Relaxed surfaces of Cu2ZnSrSe3 (Pnma)

Miller indices refer to the conventional cell with roughly a = 8.3 Å, b = 10.6 Å, c = 7.0 Å. A slab's termination, or an adsorbate's site, needn't be the most stable one. Unless it was free, the lattice is the bulk crystal's, which may come from another functional.

A (111) slab (24 Cu, 36 Se, 12 Sr and 12 Zn atoms), relaxed in r2SCAN with the first 38 atoms held:
84
Lattice="10.8573 0 0 4.7844 11.6764 0 0 0 30.364" pbc="T T F"
Sr 10.387 2.905 12.083
Se 12.802 4.964 12.383
Se 10.848 8.536 12.482
Cu 10.669 6.14 12.553
Sr 4.378 2.603 12.663
Sr 13.841 8.308 12.919
Cu 7.549 4.771 13.03
Se 7.37 2.375 13.101
Se 5.416 5.947 13.2
Sr 7.832 8.006 13.499
Cu 14.876 11.234 13.982
Se 8.769 11.392 13.956
Cu 3.342 5.152 14.45
Cu 10.669 9.852 14.485
Se 9.45 5.222 14.594
Se 11.232 1.56 14.667
Zn 10.808 7.261 14.931
Zn 8.494 1.39 14.994
Se 5.416 9.433 15.014
Zn 2.627 1.162 15.433
Zn 4.94 7.032 15.37
Se 12.802 10.666 15.35
Se 13.06 6.862 15.697
Se 3.984 3.201 15.77
Cu 10.092 3.271 15.914
Cu 7.549 10.247 15.879
Se 9.45 8.707 16.408
Cu 14.199 8.865 16.382
Sr 5.603 0.417 16.865
Se 8.018 2.475 17.164
Cu 5.885 3.651 17.334
Se 6.064 6.047 17.263
Sr 10.45 0.115 17.445
Sr 9.057 5.82 17.701
Cu 2.765 2.283 17.811
Se 7.37 11.563 17.882
Se 11.489 3.459 17.981
Sr 3.047 5.518 18.281
Se 4.903 10.641 7.583
Se 10.166 8.713 8.117
Sr 7.809 10.794 8.286
Se 8.625 1.869 8.874
Sr 12.917 10.398 8.89
Cu 10.805 0.885 8.971
Cu 5.136 9.019 9.252
Cu 9.391 7.03 9.413
Se 5.071 3.895 9.616
Cu 4.105 1.799 9.75
Se 3.324 7.633 9.827
Zn 7.456 3.643 10.026
Se 5.548 0.077 10.366
Se 1.855 1.48 10.395
Zn 9.824 9.354 10.445
Zn 3.559 5.413 10.68
Se 7.071 9.091 10.778
Zn 5.512 11.022 10.876
Cu 7.787 1.264 11.043
Se 8.79 5.47 10.953
Cu 5.325 7.303 11.17
Cu 8.144 11.346 11.576
Se 14.175 11.114 11.726
Se 4.043 8.985 18.638
Cu 10.075 8.753 18.788
Cu 8.109 1.119 19.194
Cu 5.647 7.159 19.321
Se 4.645 2.953 19.411
Zn 12.706 9.077 19.488
Se 11.148 11.008 19.585
Zn 9.875 3.01 19.684
Zn 8.395 10.745 19.919
Se 11.579 6.943 19.969
Se 7.886 8.346 19.998
Zn 5.978 4.78 20.338
Se 10.11 0.789 20.537
Cu 9.33 6.623 20.614
Se 8.363 4.527 20.748
Cu 4.043 1.392 20.951
Cu 13.082 11.08 21.112
Cu 13.486 7.538 21.393
Se 4.809 6.554 21.49
Sr 5.302 9.701 21.474
Sr 10.41 9.305 22.078
Se 8.052 11.386 22.247
Se 13.316 9.458 22.781

A (101) slab (16 Cu, 24 Se, 8 Sr and 8 Zn atoms), relaxed in r2SCAN:
56
Lattice="10.3578 0 0 0 10.8573 0 0 0 24.6468" pbc="T T F"
Se 7.768 5.779 7.289
Se 5.686 2.199 7.794
Se 9.851 2.199 7.794
Zn 7.768 3.384 7.949
Se 2.589 10.804 7.95
Zn 7.768 8.192 8.389
Cu 5.932 6.597 8.491
Cu 9.604 6.597 8.491
Sr 2.589 7.908 8.7
Sr 2.589 2.922 8.806
Cu 0.467 0.315 9.013
Cu 4.712 0.315 9.013
Se 5.708 8.929 9.346
Se 9.829 8.929 9.346
Se 0.733 5.344 9.774
Se 4.445 5.344 9.774
Sr 7.768 0.571 9.954
Cu 5.715 3.209 9.992
Cu 9.822 3.209 9.992
Zn 2.589 10.856 10.548
Sr 7.768 6.288 11.144
Se 7.768 3.372 11.227
Cu 0.461 7.575 11.243
Cu 4.717 7.575 11.243
Se 0.614 1.342 11.326
Se 4.565 1.342 11.326
Zn 2.589 5.966 11.313
Se 2.589 8.667 11.679
Se 7.768 10.47 12.968
Zn 7.768 2.315 13.333
Se 5.793 6.939 13.32
Se 9.744 6.939 13.32
Cu 5.64 0.706 13.404
Cu 9.896 0.706 13.404
Se 2.589 4.908 13.42
Sr 2.589 1.992 13.503
Zn 7.768 8.282 14.099
Cu 0.536 5.071 14.655
Cu 4.643 5.071 14.655
Sr 2.589 7.71 14.693
Se 5.912 2.936 14.872
Se 9.624 2.936 14.872
Se 0.529 10.208 15.3
Se 4.65 10.208 15.3
Cu 5.646 7.966 15.634
Cu 9.891 7.966 15.634
Sr 7.768 5.358 15.841
Sr 7.768 0.372 15.947
Cu 0.754 1.683 16.156
Cu 4.425 1.683 16.156
Zn 2.589 0.089 16.257
Zn 2.589 4.897 16.698
Se 7.768 8.334 16.697
Se 0.507 6.081 16.852
Se 4.672 6.081 16.852
Se 2.589 2.502 17.358
